Relaxed surfaces of ZrMgNi4 (F-43m)

Miller indices refer to the conventional cell with roughly a = 6.8 Å. A slab's termination, or an adsorbate's site, needn't be the most stable one. Unless it was free, the lattice is the bulk crystal's, which may come from another functional.

A (111) slab (4 Mg, 16 Ni and 4 Zr atoms), relaxed in r2SCAN with the first 8 atoms held:
24
Lattice="4.8102 0 0 -2.4051 4.1658 0 0 0 29.2404" pbc="T T F"
Ni 2.405 1.389 11.909
Zr 0 2.777 12.409
Ni 1.195 0.69 13.885
Ni 3.616 0.69 13.885
Ni 2.405 2.786 13.885
Mg 0 2.777 15.355
Ni 0 0 15.836
Zr 2.405 1.389 16.337
Mg 2.405 1.389 7.287
Ni 0 2.777 7.995
Zr 0 0 8.587
Ni 2.405 0.017 9.942
Ni 1.218 2.074 9.942
Ni 3.593 2.074 9.942
Mg 0 0 11.467
Ni 0 1.396 17.805
Ni -1.196 3.468 17.805
Ni 1.196 3.468 17.805
Mg 2.405 1.389 19.278
Ni 0 2.777 19.735
Zr 0 0 20.327
Ni 2.405 0.015 21.614
Ni 1.215 2.075 21.614
Ni 3.595 2.075 21.614

A (111) slab (8 Mg, 32 Ni and 8 Zr atoms), relaxed in r2SCAN with the first 22 atoms held:
48
Lattice="4.8102 0 0 0 8.3315 0 0 0 30.71" pbc="T T F"
Ni 2.405 1.389 11.909
Ni 0 5.554 11.909
Zr 0 2.777 12.409
Zr 2.405 6.943 12.409
Ni 1.195 0.69 13.885
Ni 3.616 0.69 13.885
Ni 2.405 2.786 13.885
Ni 1.21 4.856 13.885
Ni 3.6 4.856 13.885
Ni 0 6.952 13.885
Mg 0 2.777 15.355
Mg 2.405 6.943 15.355
Ni 0 0 15.836
Ni 2.405 4.166 15.836
Zr 2.405 1.389 16.337
Zr 0 5.554 16.337
Ni 0 1.398 17.813
Ni 1.195 3.467 17.813
Ni 3.616 3.467 17.813
Ni 2.405 5.563 17.813
Ni 1.21 7.633 17.813
Ni 3.6 7.633 17.813
Mg 2.405 1.411 7.355
Ni 0 2.628 7.994
Ni 2.405 7.099 8.027
Zr 2.405 4.252 8.554
Zr 0 8.243 8.554
Ni 1.219 2.089 9.939
Ni 3.591 2.089 9.939
Ni 0 4.173 9.906
Ni 2.405 0.009 9.994
Ni 1.201 6.232 9.958
Ni 3.609 6.232 9.958
Mg 0 0.01 11.449
Mg 2.405 4.156 11.443
Mg 2.405 1.412 19.29
Mg 0 5.523 19.289
Ni 0 2.776 19.754
Ni 2.405 6.948 19.757
Zr 0 8.322 20.231
Zr 2.405 4.165 20.393
Ni 0 4.181 21.625
Ni 1.162 6.276 21.65
Ni 3.648 6.276 21.65
Ni 2.405 -0.001 21.729
Ni 1.194 2.022 21.652
Ni 3.617 2.022 21.652
Mg 0 8.319 23.12

A (100) slab (10 Mg, 40 Ni and 10 Zr atoms), relaxed in r2SCAN:
60
Lattice="6.8026 0 0 0 6.8026 0 0 0 32.0066" pbc="T T F"
Mg 5.102 1.701 7.472
Ni 2.628 0.984 8.438
Ni 0.774 2.417 8.438
Ni 5.818 4.175 8.438
Ni 4.386 6.029 8.438
Zr 3.316 3.486 9.226
Zr 0.085 6.718 9.226
Ni 0.834 4.236 10.011
Ni 2.567 5.968 10.011
Ni 4.26 0.858 10.071
Ni 5.944 2.543 10.071
Mg 1.701 1.701 10.894
Mg 5.102 5.102 10.894
Ni 2.554 4.249 11.739
Ni 0.848 5.955 11.739
Ni 5.962 0.84 11.755
Ni 4.242 2.561 11.755
Zr 3.4 -0.001 12.618
Zr 0.001 3.402 12.618
Ni 0.849 0.839 13.445
Ni 2.552 2.563 13.445
Ni 4.24 4.25 13.444
Ni 5.964 5.954 13.444
Mg 5.102 1.701 14.301
Mg 1.701 5.102 14.305
Ni 2.559 0.846 15.159
Ni 0.843 2.555 15.159
Ni 5.956 4.245 15.157
Ni 4.248 5.959 15.157
Zr 6.801 0 16.003
Zr 3.403 3.401 16.003
Ni 4.248 0.843 16.85
Ni 5.956 2.558 16.85
Ni 0.843 4.247 16.848
Ni 2.559 5.956 16.848
Mg 1.701 1.701 17.701
Mg 5.102 5.102 17.706
Ni 5.964 0.849 18.563
Ni 4.24 2.553 18.563
Ni 2.552 4.24 18.562
Ni 0.849 5.964 18.562
Zr 3.4 0.001 19.389
Zr 0.001 3.401 19.389
Ni 0.848 0.847 20.268
Ni 2.554 2.554 20.268
Ni 4.242 4.242 20.251
Ni 5.962 5.962 20.251
Mg 5.102 1.701 21.113
Mg 1.701 5.102 21.113
Ni 5.944 4.26 21.935
Ni 4.26 5.944 21.935
Ni 2.567 0.834 21.996
Ni 0.834 2.567 21.996
Zr 0.085 0.085 22.78
Zr 3.316 3.317 22.78
Ni 4.386 0.774 23.569
Ni 5.818 2.628 23.569
Ni 0.774 4.386 23.568
Ni 2.628 5.818 23.568
Mg 5.102 5.102 24.535

A (110) slab (5 Mg, 20 Ni and 5 Zr atoms), relaxed in r2SCAN:
30
Lattice="4.8102 0 0 0 6.8026 0 0 0 27.0412" pbc="T T F"
Ni 0 2.734 7.74
Mg 0 5.314 8.337
Zr 2.405 3.392 8.835
Ni 1.211 0.878 8.851
Ni 3.6 0.878 8.851
Ni 2.405 5.878 9.787
Ni 0 2.528 9.996
Ni 1.197 4.215 11.126
Ni 3.613 4.215 11.126
Zr 0 6.71 11.078
Mg 2.405 1.638 11.165
Ni 0 2.525 12.333
Ni 2.405 5.933 12.303
Ni 1.206 0.8 13.521
Ni 3.604 0.8 13.521
Zr 2.405 3.385 13.521
Mg 0 5.074 13.521
Ni 0 2.525 14.708
Ni 2.405 5.933 14.738
Mg 2.405 1.638 15.877
Ni 1.197 4.215 15.915
Ni 3.613 4.215 15.915
Zr 0 6.71 15.963
Ni 0 2.528 17.045
Ni 2.405 5.878 17.254
Ni 1.211 0.878 18.19
Ni 3.6 0.878 18.19
Zr 2.405 3.392 18.206
Mg 0 5.314 18.705
Ni 0 2.734 19.301

A (311) slab (5 Mg, 20 Ni and 5 Zr atoms), relaxed in r2SCAN with the first 11 atoms held:
30
Lattice="4.8102 0 0 -2.4051 7.9768 0 0 0 24.4879" pbc="T T F"
Ni 1.21 2.536 10.583
Ni 3.6 2.536 10.583
Ni 0 6.522 10.57
Mg 2.405 5.076 10.835
Ni 2.405 0.735 11.602
Zr 0 4.351 12.373
Ni 2.405 2.896 12.621
Ni -1.21 6.887 12.634
Ni 1.21 6.887 12.634
Mg 0 1.45 12.886
Ni 2.405 5.086 13.653
Ni 2.405 7.92 7.763
Mg 2.405 0.553 8.439
Zr 2.405 3.603 8.403
Ni 0 2.103 8.537
Ni -1.235 6.081 8.618
Ni 1.235 6.081 8.618
Ni 0 4.316 9.53
Zr 0 0.029 10.296
Zr 2.405 0.755 14.446
Ni 2.405 7.272 14.645
Ni 1.199 3.259 14.708
Ni 3.611 3.259 14.708
Mg 0 5.825 14.899
Ni 0 1.469 15.782
Zr 2.405 5.074 16.337
Ni -1.155 7.547 16.603
Ni 1.155 7.547 16.603
Ni 0 3.795 16.655
Mg 2.405 2.074 17.144

A (331) slab (7 Mg, 28 Ni and 7 Zr atoms), relaxed in r2SCAN with the first 16 atoms held:
42
Lattice="4.8102 0 0 2.4051 10.4836 0 0 0 25.7357" pbc="T T F"
Ni 2.405 0.004 11.198
Ni 3.616 5.236 11.208
Ni 6.005 5.236 11.208
Mg 2.405 2.759 11.792
Ni 2.405 7.18 11.993
Zr 4.81 1.104 12.182
Ni 4.81 3.866 12.758
Ni 3.6 9.099 12.768
Ni 6.021 9.099 12.768
Mg 4.81 6.621 13.352
Ni 2.405 0.559 13.554
Zr 2.405 4.966 13.743
Ni 1.21 2.478 14.329
Ni 3.6 2.478 14.329
Ni 2.405 7.728 14.319
Mg 0 0 14.913
Zr 4.81 0.255 7.771
Ni 4.81 2.951 8.193
Mg 4.81 5.674 8.263
Ni 3.594 8.15 8.288
Ni 6.027 8.15 8.288
Ni 4.81 10.041 8.824
Zr 2.405 3.824 9.096
Ni 2.405 6.55 9.557
Ni 1.211 1.412 9.679
Ni 3.599 1.412 9.679
Mg 2.405 9.356 10.307
Ni 4.81 3.337 10.475
Zr 4.81 7.652 10.597
Ni 4.81 4.436 15.089
Zr 4.81 8.834 15.299
Ni 2.405 1.134 15.845
Ni 3.629 6.371 15.893
Ni 5.991 6.371 15.893
Ni 2.405 8.331 16.642
Zr 4.81 2.235 16.789
Mg 2.405 4.131 16.774
Ni 3.621 10.221 17.332
Ni 6 10.221 17.332
Ni 4.81 4.835 17.354
Ni 2.405 1.79 18.025
Mg 4.81 7.694 17.981

A (211) slab (8 Mg, 32 Ni and 8 Zr atoms), relaxed in r2SCAN with the first 18 atoms held:
48
Lattice="4.8102 0 0 0 11.7825 0 0 0 25.428" pbc="T T F"
Ni 1.195 10.306 10.985
Ni 3.616 10.306 10.985
Mg 0 0.982 11.675
Ni 2.405 2.451 11.666
Zr 0 3.928 11.675
Ni 0 8.356 11.675
Ni 1.21 6.379 12.374
Ni 3.6 6.379 12.374
Zr 2.405 0 13.063
Ni 2.405 4.428 13.063
Mg 2.405 8.837 13.063
Ni 0 10.306 13.054
Ni 1.195 2.451 13.762
Ni 3.616 2.451 13.762
Ni 2.405 6.379 14.443
Ni 0 0.501 14.452
Mg 0 4.909 14.452
Zr 0 7.855 14.452
Mg 2.405 0.809 7.273
Ni 0 2.251 7.581
Zr 2.405 3.846 7.672
Ni 2.405 8.279 7.776
Ni 1.236 6.295 8.285
Ni 3.574 6.295 8.285
Mg 0 8.761 8.536
Ni 2.405 10.336 8.845
Ni 0 4.377 8.851
Zr 0 0.026 8.979
Ni 1.222 2.45 9.608
Ni 3.588 2.45 9.608
Ni 2.405 0.497 10.276
Mg 2.405 4.948 10.331
Ni 0 6.357 10.28
Zr 2.405 7.907 10.268
Ni 1.205 10.293 15.165
Ni 3.605 10.293 15.165
Mg 2.405 1.003 15.806
Ni 0 2.439 15.803
Zr 2.405 3.948 15.925
Ni 2.405 8.351 15.902
Ni 1.165 6.341 16.441
Ni 3.645 6.341 16.441
Ni 0 4.363 17.121
Zr 0 11.78 17.08
Ni 2.405 10.462 17.176
Mg 0 8.681 17.355
Ni 1.229 2.342 17.777
Ni 3.581 2.342 17.777

A (210) slab (7 Mg, 28 Ni and 7 Zr atoms), relaxed in r2SCAN with the first 15 atoms held:
42
Lattice="6.8026 0 0 -3.4013 7.6056 0 0 0 25.275" pbc="T T F"
Ni 0.845 3.42 10.915
Ni 2.557 7.218 10.925
Zr 0 6.084 11.303
Ni 4.246 1.143 11.691
Ni 2.557 4.951 11.681
Mg -1.701 3.803 12.063
Ni 2.557 2.654 12.446
Ni -2.557 6.462 12.436
Zr 0 1.521 12.824
Ni 2.557 0.388 13.202
Ni 0.845 4.186 13.212
Mg 1.701 6.845 13.584
Ni 4.246 1.899 13.957
Ni -0.845 5.697 13.967
Zr 3.401 4.563 14.345
Mg 5.144 2.461 7.514
Ni 2.592 1.246 8.066
Ni 4.022 4.925 8.068
Zr 3.368 7.549 8.467
Mg 1.381 5.2 8.555
Ni 0.799 2.545 8.689
Ni -0.95 6.563 8.749
Ni 4.3 0.326 9.31
Ni -0.887 4.189 9.406
Zr 3.333 3.11 9.798
Ni 5.919 1.927 10.167
Ni -2.556 5.715 10.227
Mg 1.734 0.788 10.585
Ni -0.84 3.407 14.698
Ni -2.582 7.195 14.726
Mg 1.732 2.238 15.061
Ni 0.811 4.929 15.437
Ni 5.927 1.105 15.498
Zr 0.019 7.567 15.918
Ni 2.501 6.435 16.229
Ni 4.251 2.734 16.272
Ni 0.886 0.398 16.895
Ni 2.457 4.112 16.869
Mg -1.987 5.408 17.053
Zr -0.106 2.998 17.178
Ni 2.469 1.891 17.543
Ni 0.612 5.537 17.626
